Relaxed structures from a DFT study of Al(N(CH3)2)F adsorbed on Al/Ir-terminated IrAl(110)

They can include metastable forms and reference structures, such as a clean host or a free molecule. Learned potentials proposed many of the starting structures, and made any amorphous part.

A slab (Al33C2FH6Ir32N), relaxed in rev-vdW-DF2 with the first 32 atoms held:
75
Lattice="10.4141 0 0 -3.4714 9.8185 0 0 0 25" pbc="T T F"
Ir 0.868 1.227 6
Al 3.471 1.227 6
Ir 6.075 1.227 6
Al 8.678 1.227 6
Al 0 3.682 6
Ir 2.603 3.682 6
Al 5.207 3.682 6
Ir 7.81 3.682 6
Ir -0.868 6.136 6
Al 1.736 6.136 6
Ir 4.339 6.136 6
Al 6.943 6.136 6
Al -1.736 8.591 6
Ir 0.868 8.591 6
Al 3.471 8.591 6
Ir 6.075 8.591 6
Al 0 0 8.126
Ir 2.603 0 8.126
Al 5.207 0 8.126
Ir 7.81 0 8.126
Ir -0.868 2.455 8.126
Al 1.736 2.455 8.126
Ir 4.339 2.455 8.126
Al 6.943 2.455 8.126
Al -1.736 4.909 8.126
Ir 0.868 4.909 8.126
Al 3.471 4.909 8.126
Ir 6.075 4.909 8.126
Ir -2.603 7.364 8.126
Al 0 7.364 8.126
Ir 2.603 7.364 8.126
Al 5.207 7.364 8.126
Ir 0.862 1.228 10.198
Ir 6.079 1.224 10.194
Ir 2.594 3.693 10.207
Ir 7.814 3.679 10.194
Ir -0.86 6.129 10.199
Ir 4.325 6.142 10.207
Ir 0.877 8.586 10.199
Ir 6.072 8.597 10.197
Al 3.469 1.229 10.255
Al 8.677 1.228 10.276
Al -0.003 3.677 10.269
Al 5.197 3.688 10.284
Al 1.746 6.129 10.317
Al 6.94 6.138 10.255
Al -1.739 8.593 10.271
Al 3.475 8.596 10.269
Ir 2.601 0.026 12.264
Ir 4.336 2.424 12.265
Ir -0.867 2.464 12.278
Ir 0.871 4.921 12.347
Ir 6.101 4.922 12.265
Ir 2.594 7.356 12.348
Ir 7.785 7.358 12.264
Ir 4.331 9.814 12.278
Al -0.05 7.399 12.446
Al 0.001 -0.001 12.507
Al 1.741 2.491 12.5
Al 6.937 2.459 12.49
Al -1.71 4.924 12.548
Al 5.174 7.346 12.501
Al 1.73 9.789 12.548
Al 3.587 4.826 12.902
Al 1.76 6.122 14.405
N 3.282 5.037 14.899
H 2.095 3.288 15.169
H 4.556 6.724 15.176
H 3.818 3.088 15.595
C 2.964 3.787 15.625
H 5.295 5.157 15.607
C 4.359 5.741 15.631
F 0.947 6.696 15.752
H 2.717 4.008 16.676
H 4.065 5.904 16.681

A slab (Al33C2FH6Ir32N), relaxed in rev-vdW-DF2 with the first 32 atoms held:
75
Lattice="10.4141 0 0 -3.4714 9.8185 0 0 0 25" pbc="T T F"
Ir 0.868 1.227 6
Al 3.471 1.227 6
Ir 6.075 1.227 6
Al 8.678 1.227 6
Al 0 3.682 6
Ir 2.603 3.682 6
Al 5.207 3.682 6
Ir 7.81 3.682 6
Ir -0.868 6.136 6
Al 1.736 6.136 6
Ir 4.339 6.136 6
Al 6.943 6.136 6
Al -1.736 8.591 6
Ir 0.868 8.591 6
Al 3.471 8.591 6
Ir 6.075 8.591 6
Al 0 0 8.126
Ir 2.603 0 8.126
Al 5.207 0 8.126
Ir 7.81 0 8.126
Ir -0.868 2.455 8.126
Al 1.736 2.455 8.126
Ir 4.339 2.455 8.126
Al 6.943 2.455 8.126
Al -1.736 4.909 8.126
Ir 0.868 4.909 8.126
Al 3.471 4.909 8.126
Ir 6.075 4.909 8.126
Ir -2.603 7.364 8.126
Al 0 7.364 8.126
Ir 2.603 7.364 8.126
Al 5.207 7.364 8.126
Ir 0.84 1.24 10.207
Ir 6.074 1.227 10.198
Ir 2.572 3.708 10.219
Ir 7.832 3.66 10.207
Ir -0.831 6.115 10.219
Ir 4.335 6.141 10.191
Ir 0.874 8.588 10.192
Ir 6.075 8.59 10.198
Al 3.471 1.227 10.276
Al 8.665 1.208 10.281
Al 0.008 3.692 10.319
Al 5.21 3.682 10.262
Al 1.743 6.146 10.322
Al 6.943 6.136 10.276
Al -1.736 8.593 10.262
Al 3.474 8.594 10.264
Ir 4.35 2.473 12.273
Ir 6.056 4.899 12.27
Ir -2.589 7.38 12.273
Ir 2.64 7.415 12.296
Ir -0.871 9.797 12.27
Ir 4.324 9.797 12.283
Al 1.769 2.396 12.414
Ir -0.859 2.467 12.374
Al 8.613 4.921 12.416
Al 5.192 0.025 12.541
Al 10.406 0.003 12.531
Al 6.948 2.448 12.531
Ir 0.872 4.914 12.47
Al 3.488 4.942 12.456
Al 0.025 7.389 12.459
Al 5.236 7.358 12.541
Al -0.365 3.162 14.582
N 0.75 4.721 14.713
H 2.547 3.589 14.985
H -0.911 6.039 15.004
H 2.709 5.342 15.291
H 0.692 6.773 15.299
C 2.038 4.471 15.402
C 0.094 5.851 15.412
F -0.727 2.668 16.137
H 1.861 4.3 16.478
H 0.001 5.623 16.488

A slab (Al33C2FH6Ir32N), relaxed in rev-vdW-DF2 with the first 32 atoms held:
75
Lattice="10.4141 0 0 -3.4714 9.8185 0 0 0 25" pbc="T T F"
Ir 0.868 1.227 6
Al 3.471 1.227 6
Ir 6.075 1.227 6
Al 8.678 1.227 6
Al 0 3.682 6
Ir 2.603 3.682 6
Al 5.207 3.682 6
Ir 7.81 3.682 6
Ir -0.868 6.136 6
Al 1.736 6.136 6
Ir 4.339 6.136 6
Al 6.943 6.136 6
Al -1.736 8.591 6
Ir 0.868 8.591 6
Al 3.471 8.591 6
Ir 6.075 8.591 6
Al 0 0 8.126
Ir 2.603 0 8.126
Al 5.207 0 8.126
Ir 7.81 0 8.126
Ir -0.868 2.455 8.126
Al 1.736 2.455 8.126
Ir 4.339 2.455 8.126
Al 6.943 2.455 8.126
Al -1.736 4.909 8.126
Ir 0.868 4.909 8.126
Al 3.471 4.909 8.126
Ir 6.075 4.909 8.126
Ir -2.603 7.364 8.126
Al 0 7.364 8.126
Ir 2.603 7.364 8.126
Al 5.207 7.364 8.126
Ir 0.871 1.226 10.198
Ir 6.07 1.23 10.193
Ir 2.606 3.679 10.198
Ir 7.801 3.687 10.198
Ir -0.876 6.144 10.198
Ir 4.352 6.132 10.214
Ir 0.863 8.594 10.193
Ir 6.083 8.581 10.214
Al 3.471 1.227 10.273
Al 8.681 1.227 10.254
Al 0.003 3.679 10.275
Al 5.2 3.676 10.272
Al 1.737 6.134 10.254
Al 6.936 6.142 10.305
Al -1.733 8.599 10.272
Al 3.475 8.588 10.283
Ir 2.605 0 12.279
Ir 7.815 0.041 12.263
Ir 9.543 2.429 12.268
Ir 4.339 2.452 12.279
Ir 0.89 4.921 12.268
Ir 6.085 4.918 12.339
Ir 2.566 7.346 12.263
Ir 7.805 7.35 12.341
Al -1.69 4.877 12.431
Al 1.728 2.46 12.511
Al 6.94 2.482 12.544
Al 3.495 4.916 12.534
Al -0.027 7.357 12.544
Al 1.744 9.812 12.499
Al 6.944 9.793 12.534
Al 5.095 7.443 12.723
Al 6.84 6.21 14.389
F 5.369 7.247 14.623
H -1.33 4.638 15.261
N 7.455 5.763 16.014
C 8.632 4.942 16.22
H 8.387 4.017 16.777
H -1.006 5.484 16.795
H 5.946 6.795 17.069
C 6.833 6.176 17.259
H 6.52 5.299 17.859
H 7.536 6.763 17.881

A slab (Al33C2FH6Ir32N), relaxed in rev-vdW-DF2 with the first 32 atoms held:
75
Lattice="10.4141 0 0 -3.4714 9.8185 0 0 0 25" pbc="T T F"
Ir 0.868 1.227 6
Al 3.471 1.227 6
Ir 6.075 1.227 6
Al 8.678 1.227 6
Al 0 3.682 6
Ir 2.603 3.682 6
Al 5.207 3.682 6
Ir 7.81 3.682 6
Ir -0.868 6.136 6
Al 1.736 6.136 6
Ir 4.339 6.136 6
Al 6.943 6.136 6
Al -1.736 8.591 6
Ir 0.868 8.591 6
Al 3.471 8.591 6
Ir 6.075 8.591 6
Al 0 0 8.126
Ir 2.603 0 8.126
Al 5.207 0 8.126
Ir 7.81 0 8.126
Ir -0.868 2.455 8.126
Al 1.736 2.455 8.126
Ir 4.339 2.455 8.126
Al 6.943 2.455 8.126
Al -1.736 4.909 8.126
Ir 0.868 4.909 8.126
Al 3.471 4.909 8.126
Ir 6.075 4.909 8.126
Ir -2.603 7.364 8.126
Al 0 7.364 8.126
Ir 2.603 7.364 8.126
Al 5.207 7.364 8.126
Ir 0.856 1.231 10.214
Ir 6.084 1.219 10.198
Ir 2.601 3.685 10.198
Ir 7.82 3.677 10.199
Ir -0.863 6.133 10.193
Ir 4.336 6.138 10.199
Ir 0.873 8.588 10.194
Ir 6.066 8.602 10.214
Al 3.471 1.23 10.254
Al 8.686 1.223 10.305
Al 0.007 3.687 10.272
Al 5.204 3.684 10.275
Al 1.735 6.136 10.273
Al 6.94 6.137 10.254
Al -1.739 8.594 10.283
Al 3.469 8.583 10.272
Ir 2.643 0.018 12.263
Ir 7.817 0.014 12.342
Ir 4.318 2.443 12.268
Ir 9.537 2.446 12.339
Ir 0.867 4.91 12.279
Ir 6.078 4.934 12.268
Ir 7.806 7.323 12.262
Ir 2.602 7.362 12.278
Al 6.898 2.487 12.432
Al 5.236 0.007 12.543
Al 1.714 2.449 12.534
Al 3.479 4.903 12.511
Al 8.682 4.883 12.544
Al -0.009 7.369 12.499
Al 5.206 7.39 12.534
Al -3.357 9.74 12.722
Al 8.772 1.135 14.389
F 10.261 0.123 14.621
H 6.405 2.5 15.285
N 8.182 1.609 16.015
C 6.95 2.342 16.23
H 7.141 3.34 16.674
H 6.272 1.797 16.915
H 9.836 0.804 17.05
C 8.91 1.361 17.247
H 9.178 2.309 17.751
H 8.299 0.773 17.959
